Relaxed point defects in Zr2C4HfW (P63mc)

Each is one defect in a periodic cell, named by the atoms that it adds and removes. Nearby atoms may have rearranged, and its site needn't be the most stable one. Unless it was free, the lattice is the bulk crystal's, which may come from another functional.

Cu in place of one Hf atom (C56CuHf13W14Zr28, net moment 0.7 μB), relaxed in r2SCAN:
112
Lattice="6.4579 5.5927 0 1.6145 -8.3891 0 -14.5304 -8.3891 -21.3865" pbc="T T T"
C -11.299 -12.116 -19.993
C -8.07 -12.116 -19.994
C -12.914 -9.32 -19.994
C -9.685 -9.32 -19.994
C -6.456 -9.32 -19.994
C -11.299 -6.524 -19.994
C -8.07 -6.524 -19.995
Hf -9.685 -13.049 -18.653
Hf -11.3 -10.252 -18.652
Hf -8.071 -10.252 -18.652
Hf -4.842 -10.252 -18.653
Hf -9.685 -7.456 -18.653
Hf -6.456 -7.456 -18.653
Hf -8.07 -4.66 -18.653
C -9.685 -11.184 -17.303
C -6.456 -11.185 -17.302
C -11.299 -8.388 -17.303
C -8.071 -8.388 -17.302
C -4.841 -8.388 -17.302
C -9.685 -5.592 -17.304
C -6.456 -5.592 -17.303
W -8.07 -12.117 -16.065
W -9.685 -9.32 -16.064
W -6.456 -9.32 -16.064
W -3.227 -9.32 -16.065
W -8.071 -6.524 -16.065
W -4.841 -6.524 -16.064
W -6.456 -3.728 -16.064
C -6.456 -11.185 -14.846
C -8.07 -8.388 -14.846
C -4.841 -8.389 -14.846
C -9.684 -5.592 -14.849
C -6.456 -5.592 -14.848
C -3.226 -5.592 -14.848
C -4.841 -2.795 -14.848
Zr -8.07 -10.254 -13.453
Zr -4.84 -10.251 -13.453
Zr -6.457 -7.455 -13.453
Zr -4.841 -4.66 -13.45
Zr -3.226 -7.456 -13.447
Zr -8.071 -4.66 -13.448
Zr -3.227 -1.862 -13.448
C -6.455 -9.32 -12.078
C -3.222 -9.319 -12.08
C -4.838 -6.521 -12.083
C -1.613 -6.527 -12.08
C -6.455 -3.731 -12.083
C -3.23 -3.726 -12.083
C -1.614 -0.928 -12.079
Zr -4.841 -8.389 -10.674
Zr -1.612 -8.388 -10.667
Zr -6.454 -5.594 -10.672
Zr -3.225 -5.589 -10.672
Zr 0.001 -5.591 -10.675
Zr -4.844 -2.795 -10.672
Zr -1.611 -2.794 -10.675
C -4.802 -10.275 -9.342
C -3.237 -7.468 -9.288
C -0.003 -7.441 -9.289
C -4.841 -4.659 -9.289
C -1.651 -4.681 -9.342
C -3.211 -1.865 -9.289
C 0.003 -1.818 -9.342
Cu 0.002 -3.728 -8.48
Hf -3.268 -9.315 -7.941
Hf -1.587 -6.49 -7.941
Hf 1.6 -6.487 -7.946
Hf -3.187 -3.731 -7.946
Hf -1.595 -0.969 -7.941
Hf 1.594 -0.963 -7.946
C -1.612 -8.388 -6.598
C -3.218 -5.585 -6.603
C 0.004 -5.581 -6.563
C 3.221 -5.586 -6.603
C -1.605 -2.801 -6.563
C 1.607 -2.798 -6.563
C 0.003 -0.009 -6.603
W 0.004 -7.479 -5.354
W -1.606 -4.651 -5.38
W 1.607 -4.657 -5.38
W -3.248 -1.852 -5.354
W 0.006 -1.872 -5.38
W 3.251 -1.849 -5.354
W 1.617 0.934 -5.372
C 0.003 -5.602 -4.16
C 3.219 -5.587 -4.155
C -1.622 -2.79 -4.16
C 1.626 -2.789 -4.16
C 0.005 -0.011 -4.155
C 3.241 0.01 -4.155
C 4.846 -2.795 -4.144
Zr 1.617 -6.524 -2.771
Zr 0.002 -3.727 -2.783
Zr 3.229 -3.726 -2.768
Zr -1.613 -0.934 -2.768
Zr 1.617 -0.93 -2.771
Zr 4.849 -0.929 -2.768
Zr 3.23 1.866 -2.771
C 1.616 -4.66 -1.384
C 4.846 -4.659 -1.382
C 0.003 -1.863 -1.384
C 3.231 -1.863 -1.382
C 6.46 -1.863 -1.382
C 1.617 0.933 -1.385
C 4.845 0.935 -1.384
Zr 3.23 -5.591 -0.004
Zr 1.616 -2.795 -0.006
Zr 4.846 -2.795 -0.002
Zr 0.003 0 -0.004
Zr 3.232 0.002 -0.004
Zr 6.46 0.002 -0.005
Zr 4.846 2.797 -0.006

Cu in place of one Zr atom (C56CuHf14W14Zr27), relaxed in r2SCAN:
112
Lattice="6.4579 5.5927 0 1.6145 -8.3891 0 -14.5304 -8.3891 -21.3865" pbc="T T T"
C -11.295 -12.115 -19.995
C -8.073 -12.113 -19.995
C -12.91 -9.317 -19.992
C -9.686 -9.324 -19.995
C -6.455 -9.324 -19.992
C -11.303 -6.522 -19.992
C -8.07 -6.523 -19.994
Hf -9.686 -13.048 -18.667
Hf -11.298 -10.252 -18.667
Hf -8.071 -10.253 -18.667
Hf -4.842 -10.252 -18.666
Hf -9.685 -7.457 -18.662
Hf -6.455 -7.455 -18.662
Hf -8.072 -4.659 -18.663
C -9.685 -11.184 -17.303
C -6.456 -11.185 -17.305
C -11.299 -8.388 -17.305
C -8.071 -8.388 -17.306
C -4.842 -8.387 -17.305
C -9.684 -5.59 -17.307
C -6.455 -5.592 -17.306
W -8.071 -12.117 -16.066
W -9.685 -9.321 -16.065
W -6.456 -9.32 -16.066
W -3.227 -9.32 -16.067
W -8.071 -6.524 -16.066
W -4.842 -6.524 -16.065
W -6.456 -3.727 -16.066
C -6.456 -11.185 -14.851
C -8.071 -8.388 -14.852
C -4.842 -8.388 -14.851
C -9.685 -5.592 -14.851
C -6.456 -5.592 -14.851
C -4.841 -2.795 -14.851
C -3.227 -5.591 -14.85
Zr -8.071 -10.253 -13.463
Zr -4.841 -10.252 -13.463
Zr -6.456 -7.456 -13.463
Zr -3.227 -7.456 -13.463
Zr -8.071 -4.659 -13.463
Zr -4.841 -4.659 -13.463
Zr -3.227 -1.863 -13.463
C -6.456 -9.32 -12.082
C -3.227 -9.32 -12.082
C -4.841 -6.524 -12.082
C -1.612 -6.524 -12.082
C -6.456 -3.727 -12.082
C -3.227 -3.727 -12.082
C -1.612 -0.931 -12.083
Zr -4.842 -8.388 -10.692
Zr -1.612 -8.388 -10.695
Zr -6.455 -5.592 -10.693
Zr -3.226 -5.591 -10.693
Zr 0.003 -5.591 -10.692
Zr -4.842 -2.795 -10.693
Zr -1.612 -2.796 -10.692
C -4.842 -10.253 -9.306
C -3.227 -7.456 -9.308
C 0.002 -7.456 -9.308
C -4.841 -4.659 -9.305
C -1.613 -4.659 -9.307
C -3.226 -1.863 -9.308
C 0.003 -1.863 -9.306
Hf -3.228 -9.318 -7.962
Hf -1.61 -6.523 -7.963
Hf 1.618 -6.524 -7.959
Hf -3.227 -3.728 -7.959
Hf 0.003 -3.727 -7.95
Hf -1.612 -0.933 -7.963
Hf 1.617 -0.93 -7.959
C -1.612 -8.388 -6.623
C -3.218 -5.584 -6.613
C 0.003 -5.602 -6.613
C 3.221 -5.588 -6.614
C -1.621 -2.791 -6.613
C 1.625 -2.789 -6.613
C 0.004 -0.01 -6.613
W 0.004 -7.476 -5.391
W -1.605 -4.652 -5.371
W 1.608 -4.658 -5.37
W -3.244 -1.854 -5.391
W 0.006 -1.872 -5.37
W 3.249 -1.852 -5.391
W 1.617 0.933 -5.373
C 0.004 -5.573 -4.207
C 3.222 -5.587 -4.166
C -1.597 -2.806 -4.205
C 1.601 -2.803 -4.206
C 4.846 -2.796 -4.168
C 0.003 -0.01 -4.166
C 3.24 0.007 -4.165
Zr 1.598 -6.482 -2.783
Zr 3.185 -3.723 -2.789
Zr -1.592 -0.973 -2.788
Zr 1.59 -0.968 -2.783
Zr 4.872 -0.893 -2.788
Zr 3.277 1.861 -2.783
Cu 0.002 -3.727 -2.189
C 4.863 -4.662 -1.4
C 3.22 -1.876 -1.4
C 6.454 -1.847 -1.4
C 1.617 0.934 -1.401
C 1.651 -4.68 -1.346
C 0.003 -1.823 -1.346
C 4.811 0.914 -1.347
Zr 3.226 -5.59 -0.028
Zr 1.619 -2.795 -0.017
Zr 4.846 -2.795 -0.03
Zr 0.004 -0.004 -0.028
Zr 3.235 0.006 -0.028
Zr 6.459 -0.001 -0.017
Zr 4.844 2.8 -0.017

Cu in place of one W atom (C56CuHf14W13Zr28), relaxed in r2SCAN:
112
Lattice="6.4579 5.5927 0 1.6145 -8.3891 0 -14.5304 -8.3891 -21.3865" pbc="T T T"
Zr -11.316 -13.976 -21.367
Zr -12.926 -11.184 -21.375
Zr -9.695 -11.177 -21.377
Zr -6.466 -11.178 -21.366
Zr -11.312 -8.383 -21.379
Zr -8.08 -8.388 -21.365
C -11.303 -12.12 -19.985
C -8.07 -12.113 -19.982
C -12.925 -9.321 -19.99
C -9.691 -9.319 -19.989
C -6.465 -9.319 -19.96
C -11.317 -6.514 -20.001
C -8.071 -6.522 -19.99
Hf -9.684 -13.031 -18.672
Hf -11.304 -10.256 -18.659
Hf -9.719 -7.443 -18.664
Hf -8.078 -4.67 -18.668
Hf -4.851 -10.252 -18.619
Hf -8.075 -10.217 -18.589
Hf -6.491 -7.471 -18.59
C -6.432 -11.251 -17.25
C -9.675 -11.178 -17.308
C -11.306 -8.386 -17.313
C -4.776 -8.376 -17.25
C -8.155 -8.34 -17.289
C -9.689 -5.585 -17.339
C -6.455 -5.614 -17.31
W -8.102 -12.172 -16.066
Cu -5.928 -9.629 -16.07
W -9.724 -9.293 -16.066
W -3.139 -9.313 -16.067
W -8.106 -6.497 -16.066
W -4.792 -6.475 -16.066
W -6.419 -3.824 -16.066
C -6.43 -11.256 -14.911
C -4.772 -8.375 -14.911
C -8.155 -8.342 -14.875
C -9.689 -5.585 -14.817
C -6.456 -5.615 -14.846
C -3.216 -5.586 -14.849
C -4.848 -2.793 -14.846
Zr -4.85 -10.253 -13.5
Zr -8.076 -10.219 -13.529
Zr -6.49 -7.471 -13.528
Zr -4.846 -4.664 -13.457
Zr -3.261 -1.85 -13.453
Zr -3.228 -7.438 -13.442
Zr -8.078 -4.668 -13.447
C -6.464 -9.32 -12.116
C -3.244 -9.311 -12.075
C -4.845 -6.526 -12.091
C -1.613 -6.522 -12.094
C -6.467 -3.728 -12.086
C -3.233 -3.726 -12.087
C -1.613 -0.93 -12.087
Zr -4.858 -8.384 -10.718
Zr -1.625 -8.385 -10.699
Zr -6.468 -5.591 -10.71
Zr -3.237 -5.585 -10.708
Zr -0.007 -5.585 -10.719
Zr -4.852 -2.791 -10.706
Zr -1.621 -2.796 -10.72
C -4.852 -10.25 -9.31
C -3.236 -7.452 -9.307
C -0.005 -7.453 -9.306
C -4.849 -4.659 -9.307
C -1.62 -4.657 -9.314
C -3.234 -1.861 -9.307
C -0.007 -1.862 -9.311
Hf -3.236 -9.318 -7.967
Hf -1.62 -6.521 -7.97
Hf 1.608 -6.521 -7.968
Hf -3.234 -3.724 -7.967
Hf -0.006 -3.725 -7.97
Hf -1.62 -0.929 -7.968
Hf 1.608 -0.929 -7.969
C -1.62 -8.385 -6.614
C -3.235 -5.589 -6.613
C -0.007 -5.589 -6.614
C 3.224 -5.589 -6.615
C -1.62 -2.793 -6.615
C 1.608 -2.793 -6.616
C -0.006 0.004 -6.613
W -0.005 -7.454 -5.371
W -1.619 -4.657 -5.372
W 1.61 -4.657 -5.372
W -3.234 -1.861 -5.372
W -0.004 -1.861 -5.373
W 3.224 -1.861 -5.372
W 1.61 0.936 -5.371
C -0.006 -5.59 -4.154
C 3.223 -5.59 -4.153
C -1.62 -2.793 -4.155
C 1.609 -2.793 -4.155
C 4.838 -2.793 -4.154
C -0.006 0.004 -4.154
C 3.223 0.003 -4.153
Zr 1.609 -6.521 -2.76
Zr -0.006 -3.725 -2.762
Zr 3.223 -3.725 -2.761
Zr -1.621 -0.929 -2.761
Zr 1.607 -0.928 -2.762
Zr 4.838 -0.928 -2.763
Zr 3.222 1.868 -2.764
C 1.607 -4.659 -1.379
C 4.837 -4.655 -1.383
C -0.005 -1.86 -1.383
C 3.223 -1.862 -1.381
C 6.453 -1.86 -1.376
C 1.605 0.936 -1.379
C 4.838 0.936 -1.382
Zr 4.833 2.801 -0.001

Cu in place of one C atom (C55CuHf14W14Zr28), relaxed in r2SCAN:
112
Lattice="6.4579 5.5927 0 1.6145 -8.3891 0 -14.5304 -8.3891 -21.3865" pbc="T T T"
Zr -14.528 -8.388 -21.384
C -11.299 -12.116 -20.023
C -8.068 -12.112 -20.007
C -12.918 -9.32 -20.008
C -9.682 -9.322 -20.005
C -6.453 -9.324 -20.008
C -11.302 -6.525 -20.005
C -8.07 -6.521 -20.005
Hf -9.681 -13.036 -18.663
Hf -11.312 -10.255 -18.663
Hf -8.131 -10.216 -18.722
Hf -4.78 -10.218 -18.721
Hf -9.685 -7.456 -18.663
Hf -6.447 -7.466 -18.663
Hf -8.071 -4.73 -18.722
C -9.714 -11.201 -17.309
C -11.263 -8.411 -17.303
C -4.841 -8.355 -17.309
C -8.069 -8.345 -17.303
C -9.723 -5.612 -17.303
C -6.428 -5.609 -17.309
Cu -6.456 -11.184 -17.087
W -9.658 -9.308 -16.057
W -3.229 -9.35 -16.058
W -8.095 -6.507 -16.057
W -8.281 -12.232 -16.015
W -6.45 -9.081 -16.014
W -4.842 -6.524 -16.045
W -6.252 -3.853 -16.015
C -6.456 -11.184 -15.021
C -4.829 -8.363 -14.804
C -8.088 -8.346 -14.819
C -9.714 -5.627 -14.818
C -6.441 -5.615 -14.804
C -3.255 -5.594 -14.804
C -4.797 -2.803 -14.819
Zr -8.059 -10.258 -13.474
Zr -4.851 -10.259 -13.474
Zr -8.071 -4.647 -13.474
Zr -3.238 -7.467 -13.431
Zr -6.461 -7.441 -13.431
Zr -4.826 -4.663 -13.431
Zr -3.227 -1.863 -13.439
C -6.455 -9.328 -12.074
C -3.236 -9.325 -12.066
C -4.841 -6.524 -12.051
C -1.606 -6.519 -12.074
C -6.463 -3.725 -12.074
C -3.218 -3.732 -12.066
C -1.612 -0.92 -12.066
Zr -4.843 -8.391 -10.692
Zr -1.613 -8.387 -10.695
Zr -6.457 -5.588 -10.692
Zr -3.223 -5.592 -10.691
Zr 0.002 -5.592 -10.703
Zr -4.842 -2.796 -10.695
Zr -1.612 -2.795 -10.695
C -4.841 -10.254 -9.298
C -3.226 -7.456 -9.296
C 0.001 -7.454 -9.298
C -4.841 -4.659 -9.296
C -1.611 -4.659 -9.298
C -3.227 -1.863 -9.299
C 0.001 -1.863 -9.296
Hf -3.226 -9.32 -7.962
Hf -1.611 -6.524 -7.963
Hf 1.617 -6.523 -7.963
Hf -3.226 -3.727 -7.962
Hf 0.002 -3.727 -7.963
Hf -1.612 -0.931 -7.961
Hf 1.617 -0.931 -7.961
C -1.612 -8.388 -6.613
C -3.226 -5.591 -6.614
C 0.002 -5.591 -6.614
C 3.232 -5.591 -6.614
C -1.612 -2.795 -6.615
C 1.618 -2.795 -6.614
C 0.003 0.001 -6.614
W 0.003 -7.455 -5.374
W -1.612 -4.659 -5.376
W 1.617 -4.658 -5.375
W -3.226 -1.863 -5.374
W 0.003 -1.863 -5.374
W 3.232 -1.863 -5.374
W 1.617 0.933 -5.374
C 0.002 -5.591 -4.163
C 3.231 -5.591 -4.162
C -1.612 -2.795 -4.162
C 1.617 -2.795 -4.161
C 4.846 -2.795 -4.161
C 0.003 0.002 -4.16
C 3.232 0.002 -4.162
Zr 1.616 -6.526 -2.774
Zr 0.003 -3.725 -2.776
Zr 3.231 -3.727 -2.779
Zr -1.61 -0.93 -2.774
Zr 1.615 -0.929 -2.773
Zr 4.847 -0.932 -2.776
Zr 3.23 1.866 -2.776
C 1.615 -4.661 -1.398
C 4.849 -4.66 -1.398
C 0.001 -1.863 -1.402
C 3.23 -1.86 -1.398
C 6.461 -1.861 -1.402
C 1.618 0.932 -1.402
C 4.846 0.934 -1.396
Zr 3.23 -5.582 -0.017
Zr 1.625 -2.799 -0.016
Zr 4.838 -2.8 -0.017
Zr 3.231 0.001 -0.025
Zr 6.46 0.001 -0.025
Zr 4.845 2.798 -0.025
